Relaxed structures from a DFT study of anatase TiO2 with 1 La for Ti and 1 interstitial Li in 8 formula units; lowest arrangement found, stress-free

They can include metastable forms, forms that only their symmetry keeps from distorting, and reference structures, such as a clean host or a free molecule. Many lattices were held, and may come from another functional. Learned potentials proposed many of the starting structures, and made any amorphous part.

A crystal, started in the anatase structure (1 La, 1 Li, 16 O and 7 Ti atoms), loosely relaxed in PBEsol with the lattice free:
25
Lattice="3.9175 3.7878 0.0139 3.9165 -3.7868 -0.0145 0.0005 -0.0338 -10.1779" pbc="T T T"
La 3.897 3.722 -10.107
O 3.905 -1.57 -9.382
O 3.905 1.436 -9.399
O 3.899 -3.791 -7.817
Ti 3.909 -2.001 -7.407
Ti 3.911 1.645 -7.377
O 3.919 -0.062 -7.251
O 1.95 1.838 -7.019
O 5.864 1.859 -7.019
O 3.899 -2.063 -5.403
O 3.9 1.978 -5.373
Ti 1.977 -1.904 -5.131
Ti 1.981 1.874 -5.117
O 1.94 -0.031 -4.722
O 5.844 -0.03 -4.731
Li 7.805 -0.036 -4.617
O 5.859 -1.917 -3.127
O 5.88 1.847 -3.114
Ti 1.848 -0.041 -2.677
Ti 5.68 -0.039 -2.695
O 3.95 3.746 -2.492
O 3.896 -0.02 -2.353
O 2.079 -0.057 -0.783
O 5.722 -0.056 -0.789
Ti 3.902 -0.035 -0.267

A crystal, started in the anatase structure (1 La, 1 Li, 16 O and 7 Ti atoms), loosely relaxed in PBEsol with the lattice free:
25
Lattice="3.882 3.8191 -0.0105 3.88 -3.8171 0.0061 0.0061 0.021 -10.1725" pbc="T T T"
O 4.094 -1.831 -9.973
O 3.902 0.434 -8.373
O 3.917 3.462 -8.365
La 3.915 -1.87 -7.627
Ti 3.906 1.941 -7.306
O 5.715 1.938 -6.802
O 2.107 1.953 -6.745
O 3.927 1.923 -5.212
O 3.935 -1.885 -5.144
Ti 5.703 1.927 -4.877
Ti 5.696 -1.878 -4.829
O 1.999 0.023 -4.469
O 5.886 0.027 -4.465
O 5.775 1.938 -2.872
O 2.055 1.936 -2.785
Ti 2.105 -0.003 -2.567
Ti 6.009 0.082 -2.549
O 3.955 -3.684 -2.157
O 3.945 -0.085 -2.151
Li 1.965 1.919 -0.613
O 2.017 0.009 -0.527
O 5.908 0.034 -0.537
O 3.874 1.924 -0.315
Ti 3.966 0.009 -0.212
Ti 3.979 3.682 -0.208

A crystal, started in the anatase structure (1 La, 1 Li, 16 O and 7 Ti atoms), relaxed in PBEsol with the lattice free:
25
Lattice="3.8911 3.7992 0.004 3.8902 -3.7983 -0.0232 0.023 -0.0328 -10.21" pbc="T T T"
O 4.012 -1.925 -9.877
O 3.767 1.874 -9.865
O 3.893 -0.023 -8.258
O 7.786 -0.035 -8.268
Ti 3.737 -1.931 -7.848
Ti 3.772 1.866 -7.808
O 1.97 1.872 -7.489
O 5.852 1.872 -7.536
O 4.038 -1.942 -5.957
O 3.76 1.857 -5.888
Ti 1.95 1.874 -5.387
La 1.964 -1.911 -5.059
O 5.824 -0.417 -4.343
O 1.933 0.384 -4.293
O 1.934 -1.864 -2.735
Ti 5.821 -0.166 -2.349
Ti 1.929 -0.074 -2.331
O 5.818 -1.899 -2.166
O 3.878 0.011 -1.951
O 7.765 0.006 -1.963
O 1.928 -0.058 -0.322
O 5.821 0.055 -0.318
Li 5.818 -1.903 -0.218
Ti 0.017 0.013 -0.009
Ti 3.926 0.028 -0.02

A crystal, started in the anatase structure (1 La, 1 Li, 16 O and 7 Ti atoms), relaxed in r2SCAN+rVV10 with the lattice free:
25
Lattice="3.891 3.8012 0.0026 3.8904 -3.8006 -0.0286 0.0319 -0.0381 -10.2274" pbc="T T T"
O 4.023 -1.932 -9.901
O 3.772 1.869 -9.886
O 3.903 -0.03 -8.277
O 7.795 -0.041 -8.291
Ti 3.747 -1.939 -7.872
Ti 3.781 1.861 -7.829
O 5.86 1.865 -7.568
O 1.978 1.864 -7.516
O 4.05 -1.945 -5.978
O 3.765 1.857 -5.906
Ti 1.957 1.874 -5.398
La 1.974 -1.911 -5.067
O 5.828 -0.424 -4.35
O 1.938 0.391 -4.298
O 1.932 -1.864 -2.728
Ti 5.82 -0.17 -2.359
Ti 1.929 -0.073 -2.332
O 5.813 -1.9 -2.158
O 3.877 0.013 -1.957
O 7.763 0.004 -1.972
O 1.928 -0.058 -0.321
O 5.821 0.053 -0.32
Li 5.817 -1.906 -0.219
Ti 0.015 0.013 -0.008
Ti 3.927 0.03 -0.022

A crystal, started in the anatase structure (1 La, 1 Li, 16 O and 7 Ti atoms), relaxed in LDA with the lattice free:
25
Lattice="3.8411 3.7633 0.0004 3.8358 -3.758 -0.0168 0.0192 -0.0192 -10.1584" pbc="T T T"
O 3.963 -1.879 -9.815
O 3.703 1.881 -9.806
O 0.03 -0.005 -8.209
O 3.814 0.005 -8.216
Ti 3.723 -1.895 -7.797
Ti 3.762 1.866 -7.771
O 1.922 -1.847 -7.495
O 5.771 -1.761 -7.443
O 3.975 -2.067 -5.919
O 3.708 1.673 -5.871
Ti 1.923 1.858 -5.373
La 1.928 -1.875 -5.027
O 5.752 -0.414 -4.327
O 1.901 0.381 -4.247
O 1.903 -1.857 -2.718
Ti 5.741 -0.128 -2.339
Ti 1.9 -0.047 -2.333
O 5.736 -1.869 -2.15
O 3.823 0.019 -1.942
O 7.659 0.016 -1.95
O 1.903 -0.047 -0.319
O 5.742 0.072 -0.318
Li 5.735 -1.867 -0.24
Ti 3.836 -3.737 -0.025
Ti 3.844 0.032 -0.019
